Relaxed structures from a DFT study of the reaction GeH4(g) → GeH3* + H* (dissociative adsorption) at two neighbouring atoms of a step's edge (bare Si and bare Si) on otherwise H-covered Si(001)-2×1 with unrebonded SB steps

They can include metastable forms and reference structures, such as a clean host or a free molecule. Learned potentials proposed many of the starting structures, and made any amorphous part.

A slab (GeH102Si204), relaxed in r2SCAN+rVV10 with the first 128 atoms held:
307
Lattice="15.3748 0 0 0 30.7495 0 0 0 25" pbc="T T F"
H 1.922 0.789 6
H 5.766 0.789 6
H 9.609 0.789 6
H 13.453 0.789 6
H 1.922 3.055 6
H 5.766 3.055 6
H 9.609 3.055 6
H 13.453 3.055 6
H 1.922 4.633 6
H 5.766 4.633 6
H 9.609 4.633 6
H 13.453 4.633 6
H 1.922 6.899 6
H 5.766 6.899 6
H 9.609 6.899 6
H 13.453 6.899 6
H 1.922 8.476 6
H 5.766 8.476 6
H 9.609 8.476 6
H 13.453 8.476 6
H 1.922 10.742 6
H 5.766 10.742 6
H 9.609 10.742 6
H 13.453 10.742 6
H 1.922 12.32 6
H 5.766 12.32 6
H 9.609 12.32 6
H 13.453 12.32 6
H 1.922 14.586 6
H 5.766 14.586 6
H 9.609 14.586 6
H 13.453 14.586 6
H 1.922 16.164 6
H 5.766 16.164 6
H 9.609 16.164 6
H 13.453 16.164 6
H 1.922 18.43 6
H 5.766 18.43 6
H 9.609 18.43 6
H 13.453 18.43 6
H 1.922 20.007 6
H 5.766 20.007 6
H 9.609 20.007 6
H 13.453 20.007 6
H 1.922 22.273 6
H 5.766 22.273 6
H 9.609 22.273 6
H 13.453 22.273 6
H 1.922 23.851 6
H 5.766 23.851 6
H 9.609 23.851 6
H 13.453 23.851 6
H 1.922 26.117 6
H 5.766 26.117 6
H 9.609 26.117 6
H 13.453 26.117 6
H 1.922 27.695 6
H 5.766 27.695 6
H 9.609 27.695 6
H 13.453 27.695 6
H 1.922 29.961 6
H 5.766 29.961 6
H 9.609 29.961 6
H 13.453 29.961 6
Si 1.922 1.922 6.968
Si 5.766 1.922 6.968
Si 9.609 1.922 6.968
Si 13.453 1.922 6.968
Si 1.922 5.766 6.968
Si 5.766 5.766 6.968
Si 9.609 5.766 6.968
Si 13.453 5.766 6.968
Si 1.922 9.609 6.968
Si 5.766 9.609 6.968
Si 9.609 9.609 6.968
Si 13.453 9.609 6.968
Si 1.922 13.453 6.968
Si 5.766 13.453 6.968
Si 9.609 13.453 6.968
Si 13.453 13.453 6.968
Si 1.922 17.297 6.968
Si 5.766 17.297 6.968
Si 9.609 17.297 6.968
Si 13.453 17.297 6.968
Si 1.922 21.14 6.968
Si 5.766 21.14 6.968
Si 9.609 21.14 6.968
Si 13.453 21.14 6.968
Si 1.922 24.984 6.968
Si 5.766 24.984 6.968
Si 9.609 24.984 6.968
Si 13.453 24.984 6.968
Si 1.922 28.828 6.968
Si 5.766 28.828 6.968
Si 9.609 28.828 6.968
Si 13.453 28.828 6.968
Si 0 1.922 8.327
Si 3.844 1.922 8.327
Si 7.687 1.922 8.327
Si 11.531 1.922 8.327
Si 0 5.766 8.327
Si 3.844 5.766 8.327
Si 7.687 5.766 8.327
Si 11.531 5.766 8.327
Si 0 9.609 8.327
Si 3.844 9.609 8.327
Si 7.687 9.609 8.327
Si 11.531 9.609 8.327
Si 0 13.453 8.327
Si 3.844 13.453 8.327
Si 7.687 13.453 8.327
Si 11.531 13.453 8.327
Si 0 17.297 8.327
Si 3.844 17.297 8.327
Si 7.687 17.297 8.327
Si 11.531 17.297 8.327
Si 0 21.14 8.327
Si 3.844 21.14 8.327
Si 7.687 21.14 8.327
Si 11.531 21.14 8.327
Si 0 24.984 8.327
Si 3.844 24.984 8.327
Si 7.687 24.984 8.327
Si 11.531 24.984 8.327
Si 0 28.828 8.327
Si 3.844 28.828 8.327
Si 7.687 28.828 8.327
Si 11.531 28.828 8.327
Si 0 0.002 9.624
Si 3.843 0.001 9.624
Si 7.687 0.002 9.624
Si 11.531 0.002 9.624
Si 3.836 7.684 9.621
Si 7.689 7.686 9.625
Si 11.53 7.687 9.625
Si 15.37 7.686 9.624
Si -0.001 3.843 9.745
Si 3.84 3.843 9.744
Si 7.688 3.843 9.744
Si 11.531 3.843 9.744
Si 3.85 11.514 9.712
Si 7.681 11.517 9.713
Si 11.554 11.51 9.717
Si 15.345 11.516 9.719
Si 3.86 15.367 9.691
Si 7.675 15.37 9.686
Si 11.565 15.373 9.688
Si 15.345 15.37 9.69
Si 3.876 19.219 9.681
Si 7.656 19.218 9.683
Si 11.571 19.22 9.679
Si 15.341 19.219 9.681
Si 3.864 23.065 9.687
Si 7.669 23.065 9.687
Si 11.552 23.066 9.686
Si 15.355 23.066 9.686
Si 3.861 26.923 9.714
Si 7.671 26.923 9.714
Si 11.549 26.924 9.714
Si 15.358 26.923 9.714
Si 1.922 0.02 10.932
Si 5.765 0.004 10.932
Si 9.609 0.021 10.932
Si 13.453 0.007 10.932
Si 1.917 7.666 10.933
Si 5.76 7.668 10.921
Si 9.609 7.675 10.938
Si 13.45 7.686 10.937
Si 9.616 19.227 10.948
Si 1.916 15.326 10.995
Si 9.615 15.339 10.99
Si 1.921 19.218 10.953
Si 1.922 23.109 10.994
Si 9.611 23.112 10.994
Si 5.763 3.837 11.147
Si 1.914 11.445 11.053
Si 5.766 11.496 11.121
Si 9.613 11.46 11.057
Si 5.777 15.387 11.103
Si 13.452 15.36 11.122
Si 5.765 19.219 11.121
Si 13.456 19.217 11.124
Si 5.767 23.05 11.1
Si 13.454 23.052 11.099
Si 5.766 26.918 11.14
Si 13.453 26.919 11.14
Si 1.922 26.993 11.052
Si 9.61 26.995 11.051
Si 1.92 3.843 11.153
Si 9.61 3.843 11.15
Si 13.452 3.844 11.151
Si 13.448 11.543 11.161
Si 1.9 13.383 12.339
Si 9.782 13.395 12.344
Si 1.919 17.286 12.267
Si 9.63 17.298 12.26
Si 1.923 21.15 12.267
Si 9.614 21.155 12.268
Si 1.923 25.054 12.334
Si 9.611 25.057 12.334
Si 1.921 1.83 12.416
Si 5.765 1.822 12.411
Si 9.609 1.832 12.416
Si 13.453 1.826 12.411
Si 1.916 5.855 12.416
Si 5.757 5.853 12.404
Si 9.615 5.855 12.411
Si 13.45 5.862 12.41
Si 1.913 9.488 12.4
Si 5.751 9.488 12.391
Si 9.616 9.502 12.409
Si 13.447 9.513 12.406
Si 1.921 28.949 12.399
Si 5.766 28.933 12.408
Si 13.453 28.935 12.407
Si 9.609 28.95 12.399
Si 5.73 13.443 12.491
Si 5.762 17.298 12.524
Si 13.45 17.291 12.513
Si 5.767 21.141 12.523
Si 13.454 21.142 12.519
Si 5.766 24.955 12.496
Si 13.454 24.956 12.495
Si 13.355 13.479 12.56
Si -0.001 1.21 13.628
Si 3.844 1.209 13.628
Si 7.687 1.21 13.628
Si 11.532 1.211 13.628
Si 3.84 6.472 13.626
Si 7.683 6.458 13.614
Si 11.531 6.478 13.631
Si 15.369 6.479 13.629
Si 3.836 8.883 13.62
Si 7.675 8.864 13.59
Si 11.535 8.892 13.632
Si 15.366 8.89 13.624
Si 7.825 13.686 13.558
Si 0 29.548 13.624
Si 3.843 29.547 13.624
Si 7.688 29.548 13.623
Si 11.531 29.549 13.623
Si 7.807 17.338 13.735
Si 0.031 13.476 13.759
Si 3.748 13.478 13.786
Si 0.105 17.297 13.757
Si 3.728 17.297 13.762
Si 11.43 17.277 13.768
Si 0.111 21.138 13.76
Si 3.733 21.138 13.761
Si 7.802 21.148 13.759
Si 11.424 21.138 13.762
Si 0.072 24.957 13.768
Si 3.774 24.956 13.768
Si 7.76 24.962 13.768
Si 11.462 24.959 13.768
Si 11.45 13.203 13.975
H 8.145 12.261 14.54
H 0.088 12.269 14.646
H 0.089 26.174 14.64
H 3.758 26.173 14.64
H 7.774 26.181 14.636
H 11.447 26.177 14.639
H 3.743 12.257 14.652
Si 10.879 15.304 14.932
H 3.847 1.738 15.025
H 7.683 1.739 15.024
H 11.534 1.739 15.025
H 15.371 1.738 15.025
H 3.847 5.946 15.024
H 11.531 5.94 15.024
H 15.369 5.948 15.025
H 7.677 5.951 15.019
H 0.006 9.417 15.021
H 3.847 9.417 15.014
H 7.624 9.364 14.998
H 11.532 9.409 15.033
Si 0.7 15.379 14.987
Si 3.112 15.394 15.003
Si 8.468 15.449 14.966
Si 0.716 19.216 14.976
Si 3.123 19.219 14.979
Si 8.42 19.235 14.981
Si 10.828 19.209 14.974
Si 0.717 23.048 14.995
Si 3.128 23.049 14.996
Si 8.408 23.056 14.996
Si 10.819 23.051 14.994
H 0.008 29.019 15.019
H 3.835 29.018 15.019
H 7.696 29.019 15.019
H 11.523 29.019 15.019
H 9.514 10.682 15.936
Ge 8.585 11.866 16.069
H 7.825 15.366 16.311
H 0.174 15.41 16.384
H 3.652 15.409 16.395
H 11.313 15.433 16.36
H 0.181 19.218 16.371
H 3.662 19.217 16.372
H 7.871 19.219 16.37
H 11.354 19.225 16.372
H 0.181 23.03 16.388
H 3.664 23.03 16.388
H 7.87 23.034 16.388
H 11.353 23.035 16.388
H 7.221 11.533 16.654
H 9.203 13.098 16.696

A slab (GeH102Si204), relaxed in r2SCAN+rVV10 with the first 128 atoms held:
307
Lattice="15.3748 0 0 0 30.7495 0 0 0 25" pbc="T T F"
H 1.922 0.789 6
H 5.766 0.789 6
H 9.609 0.789 6
H 13.453 0.789 6
H 1.922 3.055 6
H 5.766 3.055 6
H 9.609 3.055 6
H 13.453 3.055 6
H 1.922 4.633 6
H 5.766 4.633 6
H 9.609 4.633 6
H 13.453 4.633 6
H 1.922 6.899 6
H 5.766 6.899 6
H 9.609 6.899 6
H 13.453 6.899 6
H 1.922 8.476 6
H 5.766 8.476 6
H 9.609 8.476 6
H 13.453 8.476 6
H 1.922 10.742 6
H 5.766 10.742 6
H 9.609 10.742 6
H 13.453 10.742 6
H 1.922 12.32 6
H 5.766 12.32 6
H 9.609 12.32 6
H 13.453 12.32 6
H 1.922 14.586 6
H 5.766 14.586 6
H 9.609 14.586 6
H 13.453 14.586 6
H 1.922 16.164 6
H 5.766 16.164 6
H 9.609 16.164 6
H 13.453 16.164 6
H 1.922 18.43 6
H 5.766 18.43 6
H 9.609 18.43 6
H 13.453 18.43 6
H 1.922 20.007 6
H 5.766 20.007 6
H 9.609 20.007 6
H 13.453 20.007 6
H 1.922 22.273 6
H 5.766 22.273 6
H 9.609 22.273 6
H 13.453 22.273 6
H 1.922 23.851 6
H 5.766 23.851 6
H 9.609 23.851 6
H 13.453 23.851 6
H 1.922 26.117 6
H 5.766 26.117 6
H 9.609 26.117 6
H 13.453 26.117 6
H 1.922 27.695 6
H 5.766 27.695 6
H 9.609 27.695 6
H 13.453 27.695 6
H 1.922 29.961 6
H 5.766 29.961 6
H 9.609 29.961 6
H 13.453 29.961 6
Si 1.922 1.922 6.968
Si 5.766 1.922 6.968
Si 9.609 1.922 6.968
Si 13.453 1.922 6.968
Si 1.922 5.766 6.968
Si 5.766 5.766 6.968
Si 9.609 5.766 6.968
Si 13.453 5.766 6.968
Si 1.922 9.609 6.968
Si 5.766 9.609 6.968
Si 9.609 9.609 6.968
Si 13.453 9.609 6.968
Si 1.922 13.453 6.968
Si 5.766 13.453 6.968
Si 9.609 13.453 6.968
Si 13.453 13.453 6.968
Si 1.922 17.297 6.968
Si 5.766 17.297 6.968
Si 9.609 17.297 6.968
Si 13.453 17.297 6.968
Si 1.922 21.14 6.968
Si 5.766 21.14 6.968
Si 9.609 21.14 6.968
Si 13.453 21.14 6.968
Si 1.922 24.984 6.968
Si 5.766 24.984 6.968
Si 9.609 24.984 6.968
Si 13.453 24.984 6.968
Si 1.922 28.828 6.968
Si 5.766 28.828 6.968
Si 9.609 28.828 6.968
Si 13.453 28.828 6.968
Si 0 1.922 8.327
Si 3.844 1.922 8.327
Si 7.687 1.922 8.327
Si 11.531 1.922 8.327
Si 0 5.766 8.327
Si 3.844 5.766 8.327
Si 7.687 5.766 8.327
Si 11.531 5.766 8.327
Si 0 9.609 8.327
Si 3.844 9.609 8.327
Si 7.687 9.609 8.327
Si 11.531 9.609 8.327
Si 0 13.453 8.327
Si 3.844 13.453 8.327
Si 7.687 13.453 8.327
Si 11.531 13.453 8.327
Si 0 17.297 8.327
Si 3.844 17.297 8.327
Si 7.687 17.297 8.327
Si 11.531 17.297 8.327
Si 0 21.14 8.327
Si 3.844 21.14 8.327
Si 7.687 21.14 8.327
Si 11.531 21.14 8.327
Si 0 24.984 8.327
Si 3.844 24.984 8.327
Si 7.687 24.984 8.327
Si 11.531 24.984 8.327
Si 0 28.828 8.327
Si 3.844 28.828 8.327
Si 7.687 28.828 8.327
Si 11.531 28.828 8.327
Si 0 0.002 9.624
Si 3.844 0.002 9.624
Si 7.688 0.001 9.624
Si 11.531 0.002 9.624
Si 3.842 7.686 9.624
Si 7.692 7.686 9.625
Si 11.537 7.685 9.622
Si 15.373 7.686 9.625
Si 0.001 3.843 9.745
Si 3.841 3.843 9.744
Si 7.689 3.843 9.744
Si 11.533 3.842 9.743
Si 3.852 11.513 9.713
Si 7.682 11.518 9.714
Si 11.555 11.511 9.718
Si 15.344 11.516 9.72
Si 3.848 15.371 9.683
Si 7.675 15.369 9.687
Si 11.553 15.368 9.697
Si 15.338 15.37 9.69
Si 3.876 19.219 9.681
Si 7.656 19.218 9.682
Si 11.572 19.22 9.677
Si 15.341 19.219 9.68
Si 3.864 23.065 9.687
Si 7.669 23.065 9.687
Si 11.553 23.066 9.686
Si 15.355 23.065 9.686
Si 3.861 26.923 9.714
Si 7.671 26.923 9.714
Si 11.549 26.924 9.714
Si 15.358 26.923 9.714
Si 1.922 0.021 10.932
Si 5.766 0.005 10.932
Si 9.61 0.019 10.932
Si 13.453 0.006 10.932
Si 1.921 7.667 10.933
Si 5.766 7.676 10.928
Si 9.617 7.664 10.928
Si 13.454 7.687 10.938
Si 9.617 19.223 10.944
Si 1.909 15.327 10.994
Si 9.603 15.312 11.016
Si 1.921 19.218 10.953
Si 1.922 23.109 10.994
Si 9.612 23.11 10.994
Si 5.764 3.838 11.146
Si 9.613 3.838 11.148
Si 1.914 11.444 11.052
Si 5.768 11.5 11.124
Si 9.615 11.455 11.059
Si 5.762 15.405 11.08
Si 13.446 15.357 11.123
Si 5.764 19.224 11.12
Si 13.456 19.216 11.124
Si 5.767 23.052 11.1
Si 13.454 23.051 11.099
Si 5.766 26.919 11.14
Si 13.454 26.919 11.14
Si 1.922 26.994 11.052
Si 9.61 26.994 11.052
Si 1.922 3.843 11.153
Si 13.454 3.844 11.151
Si 13.448 11.545 11.164
Si 1.893 13.383 12.336
Si 1.917 17.286 12.267
Si 9.633 17.294 12.254
Si 1.922 21.15 12.267
Si 9.615 21.151 12.266
Si 1.923 25.054 12.334
Si 9.612 25.055 12.334
Si 1.922 1.831 12.416
Si 5.765 1.824 12.411
Si 9.61 1.83 12.415
Si 13.453 1.826 12.411
Si 9.622 5.849 12.406
Si 1.92 5.856 12.416
Si 5.762 5.855 12.404
Si 13.454 5.862 12.41
Si 1.918 9.489 12.4
Si 5.766 9.495 12.409
Si 9.63 9.489 12.391
Si 13.45 9.513 12.41
Si 9.782 13.357 12.395
Si 1.922 28.949 12.399
Si 5.766 28.934 12.408
Si 9.61 28.948 12.399
Si 13.453 28.934 12.407
Si 5.715 13.475 12.457
Si 5.76 17.301 12.519
Si 13.448 17.29 12.512
Si 5.767 21.144 12.523
Si 13.454 21.142 12.519
Si 5.767 24.956 12.496
Si 13.454 24.956 12.495
Si 13.345 13.48 12.565
Si -0.001 1.21 13.628
Si 3.844 1.21 13.628
Si 7.687 1.21 13.627
Si 11.533 1.21 13.628
Si 3.845 6.473 13.627
Si 7.693 6.453 13.609
Si 11.535 6.476 13.629
Si 15.373 6.479 13.629
Si 3.841 8.885 13.622
Si 7.705 8.856 13.588
Si 11.537 8.89 13.633
Si 15.371 8.891 13.625
Si 7.786 13.705 13.554
Si 0.001 29.548 13.624
Si 3.843 29.548 13.624
Si 7.688 29.548 13.623
Si 11.531 29.548 13.624
Si 7.809 17.346 13.724
Si 0.025 13.476 13.758
Si 3.748 13.488 13.773
Si 0.103 17.297 13.758
Si 3.728 17.3 13.761
Si 11.428 17.272 13.765
Si 0.111 21.139 13.76
Si 3.733 21.14 13.761
Si 7.803 21.15 13.758
Si 11.424 21.135 13.762
Si 0.072 24.957 13.768
Si 3.774 24.957 13.768
Si 7.761 24.963 13.768
Si 11.462 24.958 13.768
Si 11.468 13.173 14.019
H 0.086 12.27 14.645
H 3.769 12.263 14.636
H 7.768 12.279 14.586
H 0.089 26.174 14.64
H 3.757 26.174 14.64
H 7.777 26.183 14.635
H 11.446 26.175 14.639
Si 10.886 15.295 14.932
H 3.848 1.738 15.025
H 7.684 1.739 15.024
H 11.534 1.738 15.025
H 15.372 1.738 15.025
H 3.852 5.947 15.025
H 7.688 5.947 15.014
H 11.532 5.934 15.021
H 15.373 5.948 15.025
H 7.724 9.342 14.999
H 0.013 9.416 15.022
H 3.842 9.416 15.019
H 11.515 9.41 15.031
Si 0.697 15.379 14.986
Si 3.11 15.396 15
Si 8.481 15.463 14.955
Si 0.715 19.216 14.976
Si 3.122 19.221 14.979
Si 8.421 19.237 14.979
Si 10.827 19.205 14.972
Si 0.716 23.049 14.995
Si 3.127 23.05 14.996
Si 10.819 23.049 14.994
Si 8.408 23.057 14.995
H 0.008 29.019 15.019
H 3.836 29.018 15.019
H 7.695 29.02 15.019
H 11.524 29.018 15.019
Ge 7.418 12.294 16.183
H 6.222 13.209 16.34
H 7.837 15.404 16.302
H 7.099 10.835 16.441
H 0.175 15.41 16.385
H 3.656 15.403 16.391
H 11.303 15.452 16.362
H 0.182 19.219 16.371
H 3.662 19.217 16.372
H 7.868 19.215 16.366
H 11.353 19.22 16.37
H 0.181 23.031 16.388
H 3.664 23.031 16.389
H 7.871 23.033 16.387
H 11.353 23.033 16.388
H 8.684 12.793 16.843

A slab (GeH102Si204), relaxed in r2SCAN+rVV10 with the first 128 atoms held:
307
Lattice="15.3748 0 0 0 30.7495 0 0 0 25" pbc="T T F"
H 1.922 0.789 6
H 5.766 0.789 6
H 9.609 0.789 6
H 13.453 0.789 6
H 1.922 3.055 6
H 5.766 3.055 6
H 9.609 3.055 6
H 13.453 3.055 6
H 1.922 4.633 6
H 5.766 4.633 6
H 9.609 4.633 6
H 13.453 4.633 6
H 1.922 6.899 6
H 5.766 6.899 6
H 9.609 6.899 6
H 13.453 6.899 6
H 1.922 8.476 6
H 5.766 8.476 6
H 9.609 8.476 6
H 13.453 8.476 6
H 1.922 10.742 6
H 5.766 10.742 6
H 9.609 10.742 6
H 13.453 10.742 6
H 1.922 12.32 6
H 5.766 12.32 6
H 9.609 12.32 6
H 13.453 12.32 6
H 1.922 14.586 6
H 5.766 14.586 6
H 9.609 14.586 6
H 13.453 14.586 6
H 1.922 16.164 6
H 5.766 16.164 6
H 9.609 16.164 6
H 13.453 16.164 6
H 1.922 18.43 6
H 5.766 18.43 6
H 9.609 18.43 6
H 13.453 18.43 6
H 1.922 20.007 6
H 5.766 20.007 6
H 9.609 20.007 6
H 13.453 20.007 6
H 1.922 22.273 6
H 5.766 22.273 6
H 9.609 22.273 6
H 13.453 22.273 6
H 1.922 23.851 6
H 5.766 23.851 6
H 9.609 23.851 6
H 13.453 23.851 6
H 1.922 26.117 6
H 5.766 26.117 6
H 9.609 26.117 6
H 13.453 26.117 6
H 1.922 27.695 6
H 5.766 27.695 6
H 9.609 27.695 6
H 13.453 27.695 6
H 1.922 29.961 6
H 5.766 29.961 6
H 9.609 29.961 6
H 13.453 29.961 6
Si 1.922 1.922 6.968
Si 5.766 1.922 6.968
Si 9.609 1.922 6.968
Si 13.453 1.922 6.968
Si 1.922 5.766 6.968
Si 5.766 5.766 6.968
Si 9.609 5.766 6.968
Si 13.453 5.766 6.968
Si 1.922 9.609 6.968
Si 5.766 9.609 6.968
Si 9.609 9.609 6.968
Si 13.453 9.609 6.968
Si 1.922 13.453 6.968
Si 5.766 13.453 6.968
Si 9.609 13.453 6.968
Si 13.453 13.453 6.968
Si 1.922 17.297 6.968
Si 5.766 17.297 6.968
Si 9.609 17.297 6.968
Si 13.453 17.297 6.968
Si 1.922 21.14 6.968
Si 5.766 21.14 6.968
Si 9.609 21.14 6.968
Si 13.453 21.14 6.968
Si 1.922 24.984 6.968
Si 5.766 24.984 6.968
Si 9.609 24.984 6.968
Si 13.453 24.984 6.968
Si 1.922 28.828 6.968
Si 5.766 28.828 6.968
Si 9.609 28.828 6.968
Si 13.453 28.828 6.968
Si 0 1.922 8.327
Si 3.844 1.922 8.327
Si 7.687 1.922 8.327
Si 11.531 1.922 8.327
Si 0 5.766 8.327
Si 3.844 5.766 8.327
Si 7.687 5.766 8.327
Si 11.531 5.766 8.327
Si 0 9.609 8.327
Si 3.844 9.609 8.327
Si 7.687 9.609 8.327
Si 11.531 9.609 8.327
Si 0 13.453 8.327
Si 3.844 13.453 8.327
Si 7.687 13.453 8.327
Si 11.531 13.453 8.327
Si 0 17.297 8.327
Si 3.844 17.297 8.327
Si 7.687 17.297 8.327
Si 11.531 17.297 8.327
Si 0 21.14 8.327
Si 3.844 21.14 8.327
Si 7.687 21.14 8.327
Si 11.531 21.14 8.327
Si 0 24.984 8.327
Si 3.844 24.984 8.327
Si 7.687 24.984 8.327
Si 11.531 24.984 8.327
Si 0 28.828 8.327
Si 3.844 28.828 8.327
Si 7.687 28.828 8.327
Si 11.531 28.828 8.327
Si 0 0.002 9.624
Si 3.844 0.002 9.624
Si 7.687 0.002 9.624
Si 11.531 0.002 9.624
Si 0.001 7.686 9.624
Si 3.844 7.686 9.624
Si 7.688 7.686 9.625
Si 11.53 7.686 9.625
Si 0.001 3.843 9.745
Si 3.843 3.844 9.745
Si 7.688 3.844 9.745
Si 11.53 3.844 9.745
Si 3.861 11.514 9.714
Si 7.671 11.514 9.715
Si 11.547 11.514 9.715
Si 15.358 11.514 9.714
Si 3.861 15.373 9.683
Si 7.664 15.37 9.687
Si 11.553 15.37 9.687
Si 15.358 15.372 9.684
Si 3.878 19.218 9.683
Si 7.653 19.217 9.683
Si 11.565 19.217 9.683
Si 15.341 19.218 9.683
Si 3.864 23.065 9.686
Si 7.667 23.065 9.686
Si 11.551 23.065 9.686
Si 15.355 23.065 9.686
Si 3.861 26.923 9.714
Si 7.67 26.923 9.714
Si 11.548 26.923 9.714
Si 15.358 26.923 9.714
Si 1.922 0.021 10.932
Si 5.766 0.006 10.932
Si 9.609 0.02 10.932
Si 13.453 0.006 10.932
Si 1.922 7.666 10.932
Si 5.765 7.68 10.932
Si 9.609 7.667 10.936
Si 13.454 7.679 10.931
Si 1.922 15.329 10.994
Si 9.609 15.325 10.993
Si 1.922 19.218 10.954
Si 9.609 19.215 10.956
Si 1.922 23.109 10.995
Si 9.609 23.108 10.994
Si 1.922 11.443 11.053
Si 9.609 11.439 11.055
Si 5.766 11.515 11.139
Si 13.453 11.515 11.139
Si 5.761 15.387 11.098
Si 13.456 15.388 11.097
Si 5.766 19.216 11.126
Si 13.452 19.217 11.126
Si 5.765 23.051 11.1
Si 13.453 23.051 11.1
Si 5.765 26.919 11.14
Si 13.453 26.919 11.14
Si 1.922 26.994 11.052
Si 9.609 26.994 11.052
Si 1.922 3.843 11.153
Si 5.766 3.843 11.151
Si 9.609 3.843 11.154
Si 13.453 3.843 11.15
Si 1.922 13.383 12.334
Si 9.606 13.371 12.345
Si 1.922 17.287 12.269
Si 9.608 17.28 12.272
Si 9.609 21.149 12.268
Si 1.922 21.15 12.268
Si 1.922 25.054 12.334
Si 9.609 25.054 12.333
Si 1.922 1.831 12.416
Si 5.766 1.825 12.411
Si 9.609 1.831 12.416
Si 13.453 1.825 12.411
Si 1.922 5.856 12.416
Si 5.766 5.861 12.411
Si 9.609 5.855 12.417
Si 13.454 5.86 12.41
Si 1.922 9.487 12.4
Si 5.765 9.501 12.406
Si 9.609 9.488 12.406
Si 13.455 9.5 12.406
Si 1.922 28.949 12.399
Si 5.766 28.934 12.407
Si 9.609 28.949 12.399
Si 13.453 28.934 12.408
Si 5.758 13.477 12.495
Si 13.463 13.477 12.495
Si 5.766 17.292 12.525
Si 13.453 17.292 12.525
Si 5.765 21.142 12.522
Si 13.453 21.142 12.522
Si 5.765 24.956 12.496
Si 13.453 24.956 12.496
Si -0.001 1.21 13.629
Si 3.845 1.21 13.629
Si 7.687 1.21 13.629
Si 11.532 1.21 13.628
Si 0 6.476 13.628
Si 3.845 6.477 13.629
Si 7.686 6.477 13.629
Si 11.533 6.474 13.628
Si 0.001 8.888 13.624
Si 3.844 8.888 13.624
Si 7.684 8.89 13.626
Si 11.535 8.886 13.623
Si 0.001 29.548 13.624
Si 3.843 29.548 13.624
Si 7.688 29.548 13.624
Si 11.531 29.548 13.624
Si 7.749 13.527 13.737
Si 11.467 13.538 13.729
Si 0.075 13.479 13.773
Si 3.77 13.479 13.772
Si 0.111 17.297 13.763
Si 3.732 17.297 13.763
Si 7.798 17.3 13.765
Si 11.419 17.301 13.764
Si 0.111 21.139 13.761
Si 3.733 21.139 13.761
Si 7.798 21.143 13.761
Si 11.42 21.142 13.76
Si 0.071 24.957 13.769
Si 3.773 24.957 13.768
Si 7.758 24.959 13.768
Si 11.46 24.959 13.768
H 0.092 12.261 14.642
H 3.751 12.261 14.643
H 0.087 26.174 14.64
H 3.756 26.174 14.64
H 7.775 26.178 14.637
H 11.443 26.177 14.638
H 3.847 1.738 15.025
H 7.684 1.738 15.025
H 11.534 1.738 15.025
H 15.371 1.738 15.025
H 3.847 5.948 15.025
H 7.682 5.949 15.026
H 11.537 5.948 15.025
H 15.371 5.948 15.025
H 0.007 9.418 15.019
H 3.838 9.418 15.019
H 7.682 9.417 15.022
H 11.542 9.407 15.021
Si 0.716 15.388 14.999
Si 3.127 15.388 14.998
Si 8.402 15.386 15.005
Si 10.81 15.389 15.008
Si 0.718 19.219 14.98
Si 3.125 19.219 14.98
Si 8.405 19.224 14.98
Si 10.811 19.224 14.981
Si 0.716 23.05 14.996
Si 3.127 23.049 14.996
Si 8.404 23.053 14.996
Si 10.814 23.052 14.996
H 0.008 29.018 15.019
H 3.836 29.018 15.019
H 7.695 29.018 15.019
H 11.523 29.018 15.019
H 9.614 11.405 15.292
H 0.179 15.406 16.391
H 3.664 15.406 16.391
H 7.86 15.413 16.395
H 11.358 15.412 16.395
H 0.181 19.219 16.373
H 3.662 19.219 16.373
H 7.868 19.224 16.373
H 11.349 19.223 16.374
H 0.18 23.031 16.389
H 3.663 23.031 16.389
H 7.867 23.033 16.389
H 11.351 23.032 16.389
Ge 9.926 11.675 16.758
H 11.42 11.521 17.003
H 9.503 13.098 17.097
H 9.153 10.693 17.627
